Relaxed structures from a DFT study of the Ca vacancy on Ca/Si-terminated CrB-type CaSi(001)

They can include metastable forms and reference structures, such as a clean host or a free molecule. Learned potentials proposed many of the starting structures, and made any amorphous part.

A slab (29 Ca and 30 Si atoms), relaxed in r2SCAN with the first 20 atoms held:
59
Lattice="11.3591 5.3479 0 0 10.6957 0 0 0 25" pbc="T T F"
Ca 0 1.48 6.5
Si 0 4.614 6.5
Si 4.544 4.614 6.5
Si 9.087 4.614 6.5
Ca 2.272 6.828 6.5
Ca 6.815 6.828 6.5
Si 2.272 9.962 6.5
Si 6.815 9.962 6.5
Ca 4.544 12.176 6.5
Ca 9.087 12.176 6.5
Ca 2.272 3.868 8.45
Ca 6.815 3.868 8.45
Si 0 6.082 8.45
Si 4.544 6.082 8.45
Si 9.087 6.082 8.45
Ca 0 9.216 8.45
Ca 4.544 9.216 8.45
Ca 9.087 9.216 8.45
Si 2.272 11.43 8.45
Si 6.815 11.43 8.45
Ca 2.272 6.896 10.428
Ca 6.821 6.89 10.449
Ca 9.081 12.238 10.449
Ca 0.005 1.536 10.472
Si 0 4.719 10.466
Si 4.544 4.719 10.467
Si 9.092 4.72 10.476
Si 2.272 10.095 10.507
Si 6.811 10.068 10.476
Ca 4.539 12.232 10.472
Si 4.559 6.163 12.422
Ca 9.094 9.276 12.45
Si 11.344 11.51 12.422
Ca 2.272 3.929 12.453
Ca 6.809 3.929 12.45
Si 9.1 6.122 12.464
Ca 0.011 9.329 12.492
Ca 4.533 9.33 12.492
Si 2.272 11.499 12.525
Si 6.803 11.47 12.464
Ca 2.272 7.049 14.342
Si 9.049 4.739 14.438
Si 0.06 4.76 14.35
Si 4.482 4.761 14.351
Si 6.854 10.088 14.438
Ca 6.83 6.898 14.502
Si 2.272 10.085 14.532
Ca 9.073 12.245 14.501
Ca 0.083 1.637 14.614
Ca 4.46 12.334 14.615
Si 2.277 4.486 16.073
Si 0.275 5.983 16.374
Si 4.273 5.986 16.374
Si 9.114 6.083 16.429
Ca 4.654 9.248 16.401
Si 6.789 11.431 16.429
Ca 11.25 14.595 16.401
Ca 6.788 4.005 16.56
Ca 9.116 9.353 16.56

A slab (29 Ca and 30 Si atoms), relaxed in r2SCAN with the first 20 atoms held:
59
Lattice="11.3591 5.3479 0 0 10.6957 0 0 0 25" pbc="T T F"
Ca 0 1.48 6.5
Si 0 4.614 6.5
Si 4.544 4.614 6.5
Si 9.087 4.614 6.5
Ca 2.272 6.828 6.5
Ca 6.815 6.828 6.5
Si 2.272 9.962 6.5
Si 6.815 9.962 6.5
Ca 4.544 12.176 6.5
Ca 9.087 12.176 6.5
Ca 2.272 3.868 8.45
Ca 6.815 3.868 8.45
Si 0 6.082 8.45
Si 4.544 6.082 8.45
Si 9.087 6.082 8.45
Ca 0 9.216 8.45
Ca 4.544 9.216 8.45
Ca 9.087 9.216 8.45
Si 2.272 11.43 8.45
Si 6.815 11.43 8.45
Ca 2.267 6.896 10.43
Ca 6.823 6.893 10.44
Ca 0.005 1.539 10.473
Si -0.001 4.718 10.474
Si 4.545 4.721 10.461
Si 9.093 4.722 10.476
Si 2.262 10.096 10.508
Si 6.809 10.063 10.471
Ca 4.535 12.233 10.474
Ca 9.083 12.235 10.452
Ca 6.821 3.925 12.437
Si 4.562 6.152 12.418
Si 11.351 11.52 12.427
Ca 2.277 3.937 12.47
Si 9.098 6.129 12.46
Ca 0.005 9.327 12.503
Ca 4.518 9.32 12.484
Ca 9.093 9.279 12.457
Si 2.269 11.499 12.529
Si 6.801 11.457 12.459
Si 4.572 4.717 14.314
Si 0.032 4.78 14.379
Si 9.04 4.758 14.433
Ca 2.254 7.027 14.352
Si 6.822 10.074 14.435
Ca 6.815 6.896 14.484
Si 2.255 10.082 14.533
Ca 9.036 12.252 14.516
Ca 0.085 1.66 14.641
Ca 4.481 12.308 14.581
Si 1.963 4.534 16.174
Si 4.131 5.863 16.348
Si 0.104 6.092 16.371
Si 9.082 6.1 16.422
Ca 4.612 9.221 16.393
Si 6.75 11.404 16.433
Ca 11.212 14.623 16.407
Ca 6.746 4.007 16.543
Ca 9.07 9.349 16.564

A slab (29 Ca and 30 Si atoms), relaxed in r2SCAN with the first 20 atoms held:
59
Lattice="11.3591 5.3479 0 0 10.6957 0 0 0 25" pbc="T T F"
Ca 0 1.48 6.5
Si 0 4.614 6.5
Si 4.544 4.614 6.5
Si 9.087 4.614 6.5
Ca 2.272 6.828 6.5
Ca 6.815 6.828 6.5
Si 2.272 9.962 6.5
Si 6.815 9.962 6.5
Ca 4.544 12.176 6.5
Ca 9.087 12.176 6.5
Ca 2.272 3.868 8.45
Ca 6.815 3.868 8.45
Si 0 6.082 8.45
Si 4.544 6.082 8.45
Si 9.087 6.082 8.45
Ca 0 9.216 8.45
Ca 4.544 9.216 8.45
Ca 9.087 9.216 8.45
Si 2.272 11.43 8.45
Si 6.815 11.43 8.45
Ca 0.01 1.552 10.473
Si 0.008 4.72 10.472
Si 4.535 4.72 10.472
Si 9.095 4.731 10.474
Ca 2.272 6.906 10.488
Ca 6.815 6.896 10.456
Si 2.272 10.1 10.486
Si 6.807 10.079 10.474
Ca 4.533 12.248 10.473
Ca 9.087 12.244 10.456
Si 4.551 6.151 12.441
Si 9.114 6.162 12.438
Si 6.788 11.51 12.438
Si 11.352 11.499 12.441
Ca 2.272 3.987 12.505
Ca 6.811 3.965 12.466
Ca 0.01 9.287 12.492
Ca 4.533 9.287 12.492
Ca 9.091 9.312 12.466
Si 2.272 11.495 12.493
Si 9.106 4.815 14.437
Ca 6.913 7.013 14.434
Si 2.272 10.001 14.407
Si 6.796 10.162 14.437
Ca 8.989 12.361 14.434
Si 4.657 4.833 14.459
Si 11.246 10.18 14.459
Ca 0.089 1.638 14.643
Ca 4.454 12.334 14.643
Ca 2.272 6.872 14.654
Si 4.734 6.209 16.317
Si 11.168 11.556 16.316
Si 9.105 6.123 16.4
Si 2.272 11.1 16.437
Si 6.798 11.471 16.4
Ca 6.842 4.052 16.582
Ca 4.634 9.295 16.631
Ca 9.061 9.399 16.582
Ca 11.269 14.643 16.632

A slab (29 Ca and 30 Si atoms), relaxed in r2SCAN with the first 20 atoms held:
59
Lattice="11.3591 5.3479 0 0 10.6957 0 0 0 25" pbc="T T F"
Ca 0 1.48 6.5
Si 0 4.614 6.5
Si 4.544 4.614 6.5
Si 9.087 4.614 6.5
Ca 2.272 6.828 6.5
Ca 6.815 6.828 6.5
Si 2.272 9.962 6.5
Si 6.815 9.962 6.5
Ca 4.544 12.176 6.5
Ca 9.087 12.176 6.5
Ca 2.272 3.868 8.45
Ca 6.815 3.868 8.45
Si 0 6.082 8.45
Si 4.544 6.082 8.45
Si 9.087 6.082 8.45
Ca 0 9.216 8.45
Ca 4.544 9.216 8.45
Ca 9.087 9.216 8.45
Si 2.272 11.43 8.45
Si 6.815 11.43 8.45
Ca 4.544 12.243 10.436
Si 0 4.74 10.486
Si 4.544 4.713 10.479
Si 9.087 4.74 10.487
Ca 2.267 6.9 10.468
Ca 6.82 6.9 10.469
Ca 11.355 6.906 10.464
Si 2.264 10.075 10.466
Si 6.823 10.076 10.466
Ca 9.091 12.254 10.465
Si 9.105 6.206 12.438
Ca 4.544 9.253 12.446
Si 2.276 11.49 12.437
Si 6.81 11.49 12.437
Si 11.341 11.554 12.438
Ca 2.246 3.997 12.479
Ca 6.841 3.997 12.479
Si 4.543 6.118 12.476
Ca 0.009 9.323 12.524
Ca 9.078 9.323 12.523
Ca 4.543 12.214 14.274
Si 2.312 10.105 14.445
Si 6.774 10.104 14.445
Si 4.543 4.777 14.471
Si 9.233 4.933 14.464
Si 11.212 10.281 14.464
Ca 0.208 1.773 14.596
Ca 2.228 6.897 14.61
Ca 6.858 6.897 14.611
Ca 8.877 12.469 14.597
Si 9.285 6.306 16.33
Si 11.161 11.654 16.331
Si 4.543 6.061 16.412
Si 2.488 11.405 16.4
Si 6.6 11.405 16.4
Ca 4.543 9.241 16.566
Ca 0.052 9.472 16.581
Ca 9.035 9.471 16.582
Ca 4.551 3.154 17.02

A slab (29 Ca and 30 Si atoms), relaxed in r2SCAN with the first 20 atoms held:
59
Lattice="11.3591 5.3479 0 0 10.6957 0 0 0 25" pbc="T T F"
Ca 0 1.48 6.5
Si 0 4.614 6.5
Si 4.544 4.614 6.5
Si 9.087 4.614 6.5
Ca 2.272 6.828 6.5
Ca 6.815 6.828 6.5
Si 2.272 9.962 6.5
Si 6.815 9.962 6.5
Ca 4.544 12.176 6.5
Ca 9.087 12.176 6.5
Ca 2.272 3.868 8.45
Ca 6.815 3.868 8.45
Si 0 6.082 8.45
Si 4.544 6.082 8.45
Si 9.087 6.082 8.45
Ca 0 9.216 8.45
Ca 4.544 9.216 8.45
Ca 9.087 9.216 8.45
Si 2.272 11.43 8.45
Si 6.815 11.43 8.45
Ca 2.272 6.887 10.432
Si 4.562 4.714 10.469
Si 9.092 4.723 10.48
Ca 6.828 6.897 10.45
Ca 11.354 6.897 10.463
Si 2.272 10.099 10.495
Si 6.811 10.071 10.48
Si 11.341 10.062 10.469
Ca 4.549 12.244 10.463
Ca 9.075 12.245 10.45
Si 4.573 6.135 12.435
Si 11.33 11.482 12.435
Ca 2.272 3.934 12.454
Ca 6.823 3.958 12.492
Si 9.088 6.126 12.467
Ca 0.02 9.311 12.493
Ca 4.523 9.311 12.493
Ca 9.08 9.306 12.492
Si 2.272 11.526 12.472
Si 6.814 11.474 12.467
Ca 2.272 6.938 14.23
Si 4.552 4.73 14.405
Si 11.351 10.077 14.405
Ca 0.012 1.606 14.535
Si 9.096 4.772 14.453
Si 2.272 10.137 14.457
Si 6.807 10.12 14.453
Ca 4.532 12.302 14.535
Ca 6.826 6.948 14.559
Ca 9.076 12.296 14.559
Si 0.193 6.228 16.282
Si 4.351 6.228 16.283
Si 9.159 6.09 16.432
Si 6.743 11.438 16.432
Ca 0.1 9.26 16.5
Ca 4.443 9.259 16.5
Ca 6.823 4.048 16.553
Ca 9.079 9.395 16.552
Si 2.272 6.915 17.163

A slab (48 Ca and 48 Si atoms), relaxed in r2SCAN with the first 32 atoms held:
96
Lattice="9.0873 -10.6957 0 9.0873 10.6957 0 0 0 25" pbc="T T F"
Ca 9.087 -9.216 6.5
Si 9.087 -6.082 6.5
Ca 6.815 -3.868 6.5
Ca 11.359 -3.868 6.5
Si 2.272 -0.734 6.5
Si 6.815 -0.734 6.5
Si 11.359 -0.734 6.5
Si 15.903 -0.734 6.5
Ca 4.544 1.48 6.5
Ca 9.087 1.48 6.5
Ca 13.631 1.48 6.5
Si 4.544 4.614 6.5
Si 9.087 4.614 6.5
Si 13.631 4.614 6.5
Ca 6.815 6.828 6.5
Ca 11.359 6.828 6.5
Ca 6.815 -6.828 8.45
Ca 11.359 -6.828 8.45
Si 4.544 -4.614 8.45
Si 9.087 -4.614 8.45
Si 13.631 -4.614 8.45
Ca 4.544 -1.48 8.45
Ca 9.087 -1.48 8.45
Ca 13.631 -1.48 8.45
Si 2.272 0.734 8.45
Si 6.815 0.734 8.45
Si 11.359 0.734 8.45
Si 15.903 0.734 8.45
Ca 6.815 3.868 8.45
Ca 11.359 3.868 8.45
Si 9.087 6.082 8.45
Ca 9.087 9.216 8.45
Ca 9.087 -9.147 10.462
Si 9.087 -5.966 10.476
Ca 6.815 -3.799 10.462
Ca 11.359 -3.799 10.462
Si 2.272 -0.619 10.476
Si 6.815 -0.619 10.476
Si 11.359 -0.619 10.476
Si 15.903 -0.619 10.476
Ca 4.544 1.549 10.462
Ca 9.087 1.549 10.462
Ca 13.631 1.549 10.462
Si 4.544 4.729 10.476
Si 9.087 4.729 10.476
Si 13.631 4.729 10.476
Ca 6.815 6.897 10.462
Ca 11.359 6.897 10.462
Ca 6.815 -6.729 12.476
Ca 11.359 -6.729 12.476
Si 4.544 -4.542 12.455
Si 9.087 -4.542 12.455
Si 13.631 -4.542 12.455
Ca 4.544 -1.381 12.476
Ca 9.087 -1.381 12.476
Ca 13.631 -1.381 12.476
Si 2.272 0.806 12.455
Si 6.815 0.806 12.455
Si 11.359 0.806 12.455
Si 15.903 0.806 12.455
Ca 6.815 3.966 12.476
Ca 11.359 3.966 12.476
Si 9.087 6.154 12.455
Ca 9.087 9.314 12.476
Ca 9.087 -9.076 14.522
Si 9.087 -5.901 14.455
Ca 6.815 -3.728 14.522
Ca 11.359 -3.728 14.522
Si 2.272 -0.553 14.455
Si 6.815 -0.554 14.455
Si 11.359 -0.554 14.455
Si 15.903 -0.554 14.455
Ca 4.544 1.62 14.522
Ca 9.087 1.62 14.522
Ca 13.631 1.62 14.522
Si 4.544 4.794 14.455
Si 9.087 4.794 14.455
Si 13.631 4.794 14.455
Ca 6.815 6.968 14.522
Ca 11.359 6.968 14.522
Si 4.544 -4.581 16.416
Si 9.087 -4.581 16.416
Si 13.631 -4.581 16.416
Si 2.272 0.767 16.416
Si 6.815 0.767 16.416
Si 11.359 0.767 16.416
Si 15.903 0.767 16.416
Si 9.087 6.115 16.416
Ca 6.815 -6.66 16.591
Ca 11.359 -6.66 16.591
Ca 4.544 -1.312 16.591
Ca 9.087 -1.312 16.591
Ca 13.631 -1.312 16.591
Ca 6.815 4.036 16.591
Ca 11.359 4.036 16.591
Ca 9.087 9.384 16.591

A slab (47 Ca and 48 Si atoms), relaxed in r2SCAN with the first 32 atoms held:
95
Lattice="9.0873 -10.6957 0 9.0873 10.6957 0 0 0 25" pbc="T T F"
Ca 9.087 -9.216 6.5
Si 9.087 -6.082 6.5
Ca 6.815 -3.868 6.5
Ca 11.359 -3.868 6.5
Si 2.272 -0.734 6.5
Si 6.815 -0.734 6.5
Si 11.359 -0.734 6.5
Si 15.903 -0.734 6.5
Ca 4.544 1.48 6.5
Ca 9.087 1.48 6.5
Ca 13.631 1.48 6.5
Si 4.544 4.614 6.5
Si 9.087 4.614 6.5
Si 13.631 4.614 6.5
Ca 6.815 6.828 6.5
Ca 11.359 6.828 6.5
Ca 6.815 -6.828 8.45
Ca 11.359 -6.828 8.45
Si 4.544 -4.614 8.45
Si 9.087 -4.614 8.45
Si 13.631 -4.614 8.45
Ca 4.544 -1.48 8.45
Ca 9.087 -1.48 8.45
Ca 13.631 -1.48 8.45
Si 2.272 0.734 8.45
Si 6.815 0.734 8.45
Si 11.359 0.734 8.45
Si 15.903 0.734 8.45
Ca 6.815 3.868 8.45
Ca 11.359 3.868 8.45
Si 9.087 6.082 8.45
Ca 9.087 9.216 8.45
Ca 11.359 -3.794 10.42
Ca 9.097 -9.168 10.477
Si 9.096 -5.972 10.464
Ca 6.809 -3.8 10.455
Si 2.272 -0.612 10.508
Si 6.806 -0.62 10.479
Si 11.359 -0.614 10.476
Si 15.912 -0.621 10.48
Ca 4.533 1.528 10.477
Ca 9.082 1.555 10.451
Ca 13.636 1.555 10.451
Si 4.535 4.723 10.464
Si 9.079 4.72 10.475
Si 13.639 4.72 10.475
Ca 6.821 6.896 10.456
Ca 11.359 6.886 10.472
Ca 11.359 -6.775 12.438
Si 9.098 -4.524 12.416
Si 13.619 -4.524 12.416
Si 11.359 0.835 12.441
Ca 6.844 -6.764 12.451
Si 4.565 -4.56 12.457
Ca 4.524 -1.405 12.516
Ca 9.083 -1.354 12.45
Ca 13.634 -1.354 12.45
Si 2.272 0.76 12.541
Si 6.787 0.785 12.467
Si 15.931 0.785 12.467
Ca 6.786 3.932 12.451
Ca 11.359 3.963 12.475
Si 9.066 6.136 12.457
Ca 9.107 9.291 12.516
Si 9.198 -5.927 14.35
Ca 11.359 -3.611 14.365
Si 6.838 -0.58 14.446
Si 15.88 -0.58 14.446
Si 11.359 -0.496 14.437
Si 4.432 4.768 14.35
Si 9.03 4.761 14.434
Si 13.686 4.761 14.434
Ca 6.915 -3.785 14.504
Si 2.272 -0.685 14.536
Ca 9.051 1.63 14.531
Ca 13.667 1.631 14.531
Ca 6.715 6.911 14.504
Ca 11.359 6.906 14.528
Ca 9.227 -9.069 14.635
Ca 4.406 1.626 14.633
Si 11.358 -6.261 15.986
Si 9.396 -4.721 16.388
Si 13.318 -4.722 16.389
Si 4.653 -4.625 16.415
Ca 4.679 -1.5 16.418
Si 6.732 0.755 16.42
Si 11.359 0.819 16.41
Si 15.987 0.755 16.42
Si 8.978 6.071 16.415
Ca 8.952 9.196 16.417
Ca 6.905 -6.71 16.584
Ca 9.121 -1.227 16.576
Ca 13.597 -1.226 16.576
Ca 6.726 3.985 16.583
Ca 11.359 4.054 16.584

A slab (47 Ca and 48 Si atoms), relaxed in r2SCAN with the first 32 atoms held:
95
Lattice="9.0873 -10.6957 0 9.0873 10.6957 0 0 0 25" pbc="T T F"
Ca 9.087 -9.216 6.5
Si 9.087 -6.082 6.5
Ca 6.815 -3.868 6.5
Ca 11.359 -3.868 6.5
Si 2.272 -0.734 6.5
Si 6.815 -0.734 6.5
Si 11.359 -0.734 6.5
Si 15.903 -0.734 6.5
Ca 4.544 1.48 6.5
Ca 9.087 1.48 6.5
Ca 13.631 1.48 6.5
Si 4.544 4.614 6.5
Si 9.087 4.614 6.5
Si 13.631 4.614 6.5
Ca 6.815 6.828 6.5
Ca 11.359 6.828 6.5
Ca 6.815 -6.828 8.45
Ca 11.359 -6.828 8.45
Si 4.544 -4.614 8.45
Si 9.087 -4.614 8.45
Si 13.631 -4.614 8.45
Ca 4.544 -1.48 8.45
Ca 9.087 -1.48 8.45
Ca 13.631 -1.48 8.45
Si 2.272 0.734 8.45
Si 6.815 0.734 8.45
Si 11.359 0.734 8.45
Si 15.903 0.734 8.45
Ca 6.815 3.868 8.45
Ca 11.359 3.868 8.45
Si 9.087 6.082 8.45
Ca 9.087 9.216 8.45
Ca 9.091 -9.134 10.471
Si 9.098 -5.967 10.478
Ca 6.817 -3.801 10.456
Ca 11.359 -3.792 10.474
Si 2.272 -0.586 10.482
Si 6.811 -0.615 10.482
Si 11.359 -0.622 10.478
Si 15.907 -0.615 10.482
Ca 9.085 1.543 10.466
Ca 13.633 1.543 10.466
Ca 4.54 1.562 10.471
Si 4.533 4.728 10.478
Si 9.086 4.716 10.462
Si 13.632 4.717 10.462
Ca 6.814 6.894 10.456
Ca 11.359 6.9 10.466
Si 4.533 -4.563 12.431
Si 9.082 -4.529 12.448
Si 13.636 -4.529 12.448
Si 9.098 6.133 12.431
Ca 6.826 -6.743 12.481
Ca 11.359 -6.693 12.509
Ca 4.531 -1.377 12.455
Ca 9.089 -1.395 12.506
Ca 13.629 -1.395 12.506
Si 2.272 0.829 12.486
Si 6.807 0.818 12.454
Si 11.359 0.792 12.458
Si 15.911 0.818 12.454
Ca 11.359 3.949 12.464
Ca 6.805 3.952 12.481
Ca 9.099 9.319 12.455
Ca 6.709 -3.687 14.429
Si 2.272 -0.676 14.387
Si 6.778 -0.528 14.447
Si 15.94 -0.528 14.447
Si 9.101 4.767 14.43
Si 13.617 4.768 14.43
Ca 6.922 7.008 14.428
Si 8.984 -5.832 14.479
Si 11.359 -0.561 14.463
Ca 9.079 1.619 14.516
Ca 13.639 1.619 14.516
Si 4.646 4.863 14.479
Ca 11.359 6.953 14.509
Ca 11.359 -3.8 14.642
Ca 9.186 -9.055 14.659
Ca 4.444 1.641 14.659
Si 8.898 -4.419 16.318
Si 13.82 -4.418 16.318
Si 4.53 -4.62 16.389
Si 2.272 0.39 16.442
Si 6.792 0.772 16.415
Si 11.359 0.778 16.407
Si 15.926 0.773 16.415
Si 9.1 6.075 16.389
Ca 6.813 -6.641 16.581
Ca 4.612 -1.431 16.627
Ca 9.067 -1.282 16.596
Ca 13.651 -1.282 16.597
Ca 11.359 4.008 16.579
Ca 6.818 4.055 16.582
Ca 9.018 9.265 16.628
